Relaxed structures from a DFT study of a single Cu adatom on W(110) with Cr in a quarter of its top layer

They can include metastable forms and reference structures, such as a clean host or a free molecule. Learned potentials proposed many of the starting structures, and made any amorphous part.

A clean slab (Cr4W60, net moment 7.3 μB), relaxed in r2SCAN+rVV10 with the first 32 atoms held:
64
Lattice="10.9521 0 0 -3.6507 10.3257 0 0 0 22.2" pbc="T T F"
W 0 0 2
W 2.738 0 2
W 5.476 0 2
W 8.214 0 2
W -0.913 2.581 2
W 1.825 2.581 2
W 4.563 2.581 2
W 7.301 2.581 2
W -1.825 5.163 2
W 0.913 5.163 2
W 3.651 5.163 2
W 6.389 5.163 2
W -2.738 7.744 2
W 0 7.744 2
W 2.738 7.744 2
W 5.476 7.744 2
W 0.913 1.291 4.236
W 3.651 1.291 4.236
W 6.389 1.291 4.236
W 9.127 1.291 4.236
W 0 3.872 4.236
W 2.738 3.872 4.236
W 5.476 3.872 4.236
W 8.214 3.872 4.236
W -0.913 6.454 4.236
W 1.825 6.454 4.236
W 4.563 6.454 4.236
W 7.301 6.454 4.236
W -1.825 9.035 4.236
W 0.913 9.035 4.236
W 3.651 9.035 4.236
W 6.389 9.035 4.236
W 2.717 0.015 6.489
W 8.193 0.015 6.489
W -0.892 2.567 6.489
W 1.831 2.589 6.461
W 4.584 2.567 6.489
W 7.307 2.589 6.461
W 0.892 5.178 6.489
W 3.645 5.155 6.461
W 6.368 5.178 6.489
W 9.121 5.155 6.461
W -2.717 7.73 6.489
W 2.759 7.73 6.489
W 0.005 7.752 6.461
W 5.481 7.752 6.461
W 1.82 10.318 6.461
W 7.296 10.318 6.461
Cr 0.913 1.291 8.59
W 3.651 1.291 8.63
Cr 6.389 1.291 8.59
W 9.127 1.291 8.63
W 0 3.872 8.63
W 2.738 3.872 8.594
W 5.476 3.872 8.63
W 8.214 3.872 8.594
Cr -0.913 6.454 8.59
W 1.825 6.454 8.63
Cr 4.563 6.454 8.59
W 7.301 6.454 8.63
W -1.825 9.035 8.63
W 0.913 9.035 8.594
W 3.651 9.035 8.63
W 6.389 9.035 8.594

A clean slab (Cr4W60), relaxed in PBEsol with the first 32 atoms held:
64
Lattice="10.9275 0 0 -3.6425 10.3025 0 0 0 22.1501" pbc="T T F"
W 0 0 1.995
W 2.732 0 1.995
W 5.464 0 1.995
W 8.196 0 1.995
W -0.911 2.576 1.995
W 1.821 2.576 1.995
W 4.553 2.576 1.995
W 7.285 2.576 1.995
W -1.821 5.151 1.995
W 0.911 5.151 1.995
W 3.642 5.151 1.995
W 6.374 5.151 1.995
W -2.732 7.727 1.995
W 0 7.727 1.995
W 2.732 7.727 1.995
W 5.464 7.727 1.995
W 0.911 1.288 4.226
W 3.643 1.288 4.226
W 6.374 1.288 4.226
W 9.106 1.288 4.226
W 0 3.863 4.226
W 2.732 3.863 4.226
W 5.464 3.863 4.226
W 8.196 3.863 4.226
W -0.911 6.439 4.226
W 1.821 6.439 4.226
W 4.553 6.439 4.226
W 7.285 6.439 4.226
W -1.821 9.015 4.226
W 0.911 9.015 4.226
W 3.643 9.015 4.226
W 6.374 9.015 4.226
W 0.005 0.007 6.471
W 2.731 0 6.455
W 5.469 0.007 6.471
W 8.195 0 6.455
W -0.91 2.575 6.455
W 1.816 2.568 6.471
W 4.554 2.575 6.455
W 7.28 2.568 6.471
W -1.816 5.158 6.471
W 0.91 5.152 6.455
W 3.647 5.158 6.471
W 6.374 5.152 6.455
W -2.731 7.726 6.455
W -0.005 7.72 6.471
W 2.732 7.726 6.455
W 5.459 7.72 6.471
Cr 0.911 1.288 8.461
Cr 6.374 1.288 8.461
Cr -0.911 6.439 8.461
Cr 4.553 6.439 8.461
W 3.643 1.288 8.582
W 9.106 1.288 8.582
W 0 3.863 8.582
W 2.732 3.863 8.584
W 5.464 3.863 8.582
W 8.196 3.863 8.584
W 1.821 6.439 8.582
W 7.285 6.439 8.582
W -1.821 9.015 8.582
W 0.911 9.015 8.584
W 3.643 9.015 8.582
W 6.374 9.015 8.584

A clean slab (Cr4W60, net moment 4.7 μB), relaxed in RPBE with the first 32 atoms held:
64
Lattice="11.0765 0 0 -3.6922 10.443 0 0 0 22.4522" pbc="T T F"
W 0 0 2.023
W 2.769 0 2.023
W 5.538 0 2.023
W 8.307 0 2.023
W -0.923 2.611 2.023
W 1.846 2.611 2.023
W 4.615 2.611 2.023
W 7.384 2.611 2.023
W -1.846 5.222 2.023
W 0.923 5.222 2.023
W 3.692 5.222 2.023
W 6.461 5.222 2.023
W -2.769 7.832 2.023
W 0 7.832 2.023
W 2.769 7.832 2.023
W 5.538 7.832 2.023
W 0.923 1.305 4.284
W 3.692 1.305 4.284
W 6.461 1.305 4.284
W 9.23 1.305 4.284
W 0 3.916 4.284
W 2.769 3.916 4.284
W 5.538 3.916 4.284
W 8.307 3.916 4.284
W -0.923 6.527 4.284
W 1.846 6.527 4.284
W 4.615 6.527 4.284
W 7.384 6.527 4.284
W -1.846 9.138 4.284
W 0.923 9.138 4.284
W 3.692 9.138 4.284
W 6.461 9.138 4.284
W 0 0 6.55
W 2.76 0.006 6.553
W 5.538 0 6.55
W 8.298 0.006 6.553
W -0.914 2.604 6.553
W 1.846 2.611 6.55
W 4.624 2.604 6.553
W 7.384 2.611 6.55
W -1.846 5.222 6.55
W 0.914 5.228 6.553
W 3.692 5.222 6.55
W 6.452 5.228 6.553
W -2.76 7.826 6.553
W 0 7.832 6.55
W 2.778 7.826 6.553
W 5.538 7.832 6.55
Cr 0.923 1.305 8.621
Cr 6.461 1.305 8.621
Cr -0.923 6.527 8.621
Cr 4.615 6.527 8.621
W 3.692 1.305 8.708
W 9.23 1.305 8.708
W 0 3.916 8.708
W 2.769 3.916 8.697
W 5.538 3.916 8.708
W 8.307 3.916 8.697
W 1.846 6.527 8.708
W 7.384 6.527 8.708
W -1.846 9.138 8.708
W 0.923 9.138 8.697
W 3.692 9.138 8.708
W 6.461 9.138 8.697
